Relaxed surfaces of Fe2P (Pnma)

Miller indices refer to the conventional cell with roughly a = 5.7 Å, b = 3.5 Å, c = 6.6 Å. A slab's termination, or an adsorbate's site, needn't be the most stable one. Unless it was free, the lattice is the bulk crystal's, which may come from another functional.

A (210) slab (40 Fe and 20 P atoms, net moment 76.4 μB), relaxed in r2SCAN:
60
Lattice="6.5421 0 0 0 9.0683 0 0 0 24.4935" pbc="T T F"
P 0.85 0.886 6.985
P 2.421 5.42 6.985
Fe 2.035 2.998 7.479
Fe 1.236 7.532 7.479
Fe 2.931 0.438 7.627
Fe 0.34 4.972 7.627
Fe 6.155 2.607 7.778
Fe 3.658 7.141 7.778
Fe 5.496 0.185 8.271
P 4.061 2.219 8.334
Fe 4.317 4.719 8.271
P 5.752 6.753 8.334
P 0.825 3.633 9.425
P 2.446 8.167 9.425
Fe 1.072 1.183 9.501
Fe 2.199 5.717 9.501
Fe 2.854 3.147 9.926
Fe 0.417 7.681 9.926
Fe 3.703 0.73 10.058
Fe 6.11 5.264 10.058
Fe 5.462 2.642 10.4
Fe 4.351 7.176 10.4
P 5.713 0.214 10.699
P 4.1 4.748 10.699
P 2.451 1.722 11.561
P 0.82 6.256 11.561
Fe 1.065 3.815 11.818
Fe 2.206 8.35 11.818
Fe 0.44 1.221 12.144
Fe 2.831 5.755 12.144
Fe 3.711 3.313 12.349
Fe 6.102 7.847 12.349
Fe 4.336 0.719 12.675
Fe 5.477 5.253 12.675
P 5.722 2.812 12.932
P 4.091 7.346 12.932
P 2.442 4.32 13.794
P 0.829 8.854 13.794
Fe 2.191 1.893 14.093
Fe 1.08 6.427 14.093
Fe 0.432 3.804 14.436
Fe 2.839 8.338 14.436
Fe 6.125 1.387 14.568
Fe 3.688 5.922 14.568
Fe 4.343 3.351 14.993
Fe 5.47 7.885 14.993
P 4.096 0.901 15.069
P 5.717 5.435 15.069
P 0.79 2.315 16.16
Fe 2.225 4.349 16.222
P 2.481 6.849 16.16
Fe 1.046 8.884 16.222
Fe 2.884 1.927 16.715
Fe 0.387 6.461 16.715
Fe 6.202 4.096 16.866
Fe 3.611 8.63 16.866
Fe 5.306 1.537 17.014
Fe 4.507 6.071 17.014
P 4.121 3.648 17.508
P 5.692 8.182 17.508

A (100) slab (64 Fe and 32 P atoms, net moment 123.8 μB), relaxed in r2SCAN:
96
Lattice="6.8448 0 0 3.4224 13.0842 0 0 0 25.7668" pbc="T T F"
P 2.562 7.653 6.642
P 5.984 1.197 6.696
Fe 0.982 2.263 7.478
Fe 4.142 2.264 7.478
Fe 4.355 8.782 7.484
Fe 7.614 8.781 7.485
Fe 3.901 6.447 8.029
Fe 8.069 6.447 8.031
Fe 3.892 12.988 8.031
Fe 8.078 12.989 8.034
P 2.562 0.775 8.221
P 5.985 7.346 8.256
P 4.243 10.808 8.539
P 7.728 10.807 8.539
P 4.259 4.28 8.562
P 7.711 4.28 8.561
Fe 5.985 2.697 8.915
Fe 2.563 9.215 8.959
Fe 2.563 2.878 9.114
Fe 5.985 9.465 9.075
Fe 5.985 5.535 9.584
Fe 5.986 12.048 9.705
Fe 2.562 5.451 9.828
Fe 9.408 11.989 9.826
Fe 0.9 1.108 10.092
Fe 4.225 1.112 10.095
Fe 7.667 7.65 10.1
Fe 4.303 7.65 10.097
Fe 4.323 3.72 10.761
Fe 7.647 3.717 10.758
Fe 4.265 10.259 10.754
Fe 7.704 10.258 10.758
P 5.987 2.416 11.242
P 2.567 8.975 11.243
P 2.56 2.489 11.31
P 5.98 9.006 11.288
P 4.286 5.717 11.561
P 7.684 5.707 11.568
P 4.289 12.258 11.573
P 7.682 12.262 11.564
Fe 2.558 0.428 12.04
Fe 5.991 0.416 12.008
Fe 2.558 6.962 12.016
Fe 5.99 6.959 12.024
Fe 9.412 10.872 12.75
Fe 2.56 4.345 12.787
Fe 5.987 4.328 12.759
Fe 5.979 10.884 12.766
Fe 0.847 2.202 13.033
Fe 4.28 2.19 13.017
Fe 4.272 8.746 13.024
Fe 7.699 8.729 12.996
Fe 7.701 12.646 13.743
Fe 4.269 6.115 13.759
Fe 7.701 6.112 13.767
Fe 4.268 12.658 13.775
P 2.577 0.812 14.218
P 5.97 0.816 14.21
P 2.575 7.367 14.215
P 5.973 7.357 14.222
P 4.279 4.068 14.495
P 7.692 4.099 14.54
P 7.699 10.585 14.473
P 4.272 10.658 14.541
Fe 2.555 2.816 15.025
Fe 5.994 2.815 15.029
Fe 2.612 9.357 15.025
Fe 5.936 9.354 15.021
Fe 2.592 5.424 15.682
Fe 5.956 5.424 15.686
Fe 6.034 11.962 15.688
Fe 9.359 11.966 15.691
Fe 0.851 1.085 15.957
Fe 7.697 7.623 15.955
Fe 4.273 1.025 16.078
Fe 4.274 7.539 16.199
Fe 4.274 3.609 16.708
Fe 7.696 10.196 16.669
Fe 7.696 3.859 16.824
Fe 4.274 10.377 16.868
P 2.531 2.267 17.244
P 6.016 2.266 17.244
P 2.548 8.794 17.222
P 6 8.794 17.221
P 4.274 5.728 17.527
P 7.697 12.299 17.562
Fe 2.181 0.085 17.749
Fe 6.367 0.086 17.752
Fe 2.19 6.626 17.752
Fe 6.358 6.627 17.754
Fe 2.645 4.293 18.298
Fe 5.904 4.292 18.299
Fe 6.117 10.81 18.305
Fe 9.277 10.811 18.305
P 7.697 5.421 19.141
P 4.275 11.877 19.087
